Relaxed structures: I41/amd YSi2(001) on Fm-3m CaF2(110)

4 cells of YSi2(001) on 3 of CaF2(110), with [1-10] along [001]; the film is strained by +3.0% and −2.9% in the plane and +0.2% along its normal. The learned potential PET-MAD placed the film on the substrate, for up to three pairs of terminations. DFT then relaxed up to 6 Å on each side of the interface, with the rest of the substrate held and the rest of the film rigid, and the same atoms of each slab alone.

The interface (30 Ca, 60 F, 32 Si and 16 Y atoms), relaxed in r2SCAN+rVV10:
138
Lattice="0 5.4269 0 -11.5121 0 0 0 0 46.08" pbc="T T F"
F -11.509 1.426 6.642
F -7.672 1.426 6.642
F -3.835 1.426 6.642
F -11.509 4 6.65
F -7.671 4 6.65
F -3.834 4 6.65
Ca -9.591 2.713 6.83
Ca -5.753 2.713 6.83
Ca -1.916 2.713 6.83
Ca -11.511 0 8.501
Ca -7.673 0 8.501
Ca -3.836 0 8.501
F -9.591 1.349 8.604
F -5.754 1.349 8.604
F -1.917 1.349 8.604
F -9.591 4.078 8.606
F -5.754 4.078 8.606
F -1.916 4.078 8.606
F -11.511 1.355 10.488
F -7.673 1.355 10.488
F -3.836 1.355 10.488
Ca -9.593 2.713 10.523
Ca -5.755 2.713 10.523
Ca -1.918 2.713 10.523
F -7.674 4.071 10.489
F -3.836 4.071 10.489
F 0.001 4.071 10.489
Ca -7.675 0 12.417
Ca -3.837 0 12.417
Ca 0 0 12.417
F -9.593 1.357 12.417
F -5.756 1.357 12.417
F -1.919 1.357 12.417
F -9.593 4.07 12.417
F -5.756 4.07 12.417
F -1.919 4.07 12.417
F -7.675 1.357 14.336
F -3.837 1.357 14.336
F 0 1.357 14.336
Ca -9.593 2.713 14.336
Ca -5.756 2.713 14.336
Ca -1.919 2.713 14.336
F -7.675 4.07 14.336
F -3.837 4.07 14.336
F 0 4.07 14.336
Ca -7.675 0 16.255
Ca -3.837 0 16.255
Ca 0 0 16.255
F -9.593 1.357 16.255
F -5.756 1.357 16.255
F -1.919 1.357 16.255
F -9.593 4.07 16.255
F -5.756 4.07 16.255
F -1.919 4.07 16.255
F -7.675 1.357 18.174
F -3.837 1.357 18.174
F 0 1.357 18.174
Ca -9.593 2.713 18.174
Ca -5.756 2.713 18.174
Ca -1.919 2.713 18.174
F -7.675 4.07 18.174
F -3.837 4.07 18.174
F 0 4.07 18.174
F -9.637 1.347 20.114
F -5.713 1.347 20.115
F -1.919 1.369 20.065
F -9.584 4.061 20.077
F -5.766 4.06 20.077
F -1.919 4.088 20.079
Ca -11.506 5.422 20.073
Ca -7.675 5.403 20.072
Ca -3.845 5.422 20.074
F -7.675 1.308 21.949
Ca -1.92 2.759 21.948
F -11.47 4.018 21.936
F -3.882 4.018 21.938
F -7.675 4.007 21.973
F -3.688 1.305 22.099
F -0.152 1.305 22.097
Ca -9.586 2.657 22.063
Ca -5.764 2.656 22.065
F -1.919 4.158 23.713
F -9.574 1.187 23.799
F -5.778 1.186 23.801
Ca -11.436 5.305 23.84
Ca -7.676 5.335 23.802
Ca -3.915 5.304 23.845
F -9.608 4.011 23.916
F -5.745 4.01 23.919
F -1.927 1.218 24.619
Si -10.427 1.333 26.665
Si -4.941 1.321 26.672
Si -7.683 3.974 26.738
Si -1.923 4.061 26.663
Y -1.929 1.355 26.765
Y -10.569 4.038 27.807
Y -4.804 4.002 27.808
Y -7.686 1.29 27.915
Si -10.689 1.329 28.936
Si -4.69 1.275 28.944
Si -1.941 4.039 28.923
Si -7.69 4.013 29.008
Si -9.172 2.626 30.169
Si -3.274 2.627 30.169
Si -6.194 5.383 30.173
Si -0.561 5.389 30.178
Y -6.241 2.656 31.366
Y -0.486 2.652 31.374
Y -9.123 5.356 31.372
Y -3.366 5.361 31.382
Si -9.125 2.649 32.475
Si -3.369 2.649 32.475
Si -6.247 5.362 32.475
Si -0.491 5.362 32.475
Si -7.681 1.298 33.727
Si -1.925 1.298 33.727
Si -10.559 4.012 33.727
Si -4.803 4.012 33.727
Y -10.561 1.298 34.844
Y -4.805 1.298 34.844
Y -7.683 4.012 34.844
Y -1.927 4.012 34.844
Si -7.681 1.298 36.04
Si -1.925 1.298 36.04
Si -10.559 4.011 36.04
Si -4.803 4.011 36.04
Si -6.247 2.659 37.288
Si -0.491 2.659 37.288
Si -9.125 5.372 37.288
Si -3.369 5.372 37.288
Y -9.12 2.654 38.48
Y -3.364 2.654 38.48
Y -6.242 5.368 38.48
Y -0.486 5.368 38.48
Si -6.247 2.651 39.579
Si -0.491 2.651 39.579
Si -9.125 5.364 39.579
Si -3.369 5.364 39.579

The strained slab of I41/amd YSi2(001) alone (32 Si and 16 Y atoms), relaxed in r2SCAN+rVV10:
48
Lattice="0 5.4269 0 -11.5121 0 0 0 0 26.88" pbc="T T F"
Si -10.568 1.228 6.999
Si -4.812 1.228 6.999
Si -7.69 3.941 6.999
Si -1.934 3.941 6.999
Y -7.69 1.229 8.127
Y -1.934 1.229 8.127
Y -10.568 3.942 8.127
Y -4.812 3.942 8.127
Si -10.569 1.23 9.274
Si -4.813 1.23 9.274
Si -7.691 3.944 9.274
Si -1.935 3.944 9.274
Si -9.127 2.584 10.503
Si -3.37 2.584 10.503
Si -6.248 5.297 10.503
Si -0.492 5.297 10.503
Y -6.249 2.584 11.691
Y -0.493 2.584 11.691
Y -9.127 5.297 11.691
Y -3.371 5.297 11.691
Si -9.129 2.583 12.808
Si -3.373 2.583 12.808
Si -6.251 5.296 12.808
Si -0.495 5.296 12.808
Si -7.686 1.232 14.061
Si -1.93 1.232 14.061
Si -10.564 3.946 14.061
Si -4.808 3.946 14.061
Y -10.566 1.232 15.178
Y -4.81 1.232 15.178
Y -7.688 3.946 15.178
Y -1.932 3.946 15.178
Si -7.685 1.232 16.374
Si -1.929 1.232 16.374
Si -10.563 3.945 16.374
Si -4.807 3.945 16.374
Si -6.251 2.593 17.622
Si -0.495 2.593 17.622
Si -9.129 5.307 17.622
Si -3.373 5.307 17.622
Y -9.125 2.589 18.814
Y -3.369 2.589 18.814
Y -6.247 5.302 18.814
Y -0.491 5.302 18.814
Si -6.251 2.585 19.913
Si -0.495 2.585 19.913
Si -9.129 5.299 19.913
Si -3.373 5.299 19.913
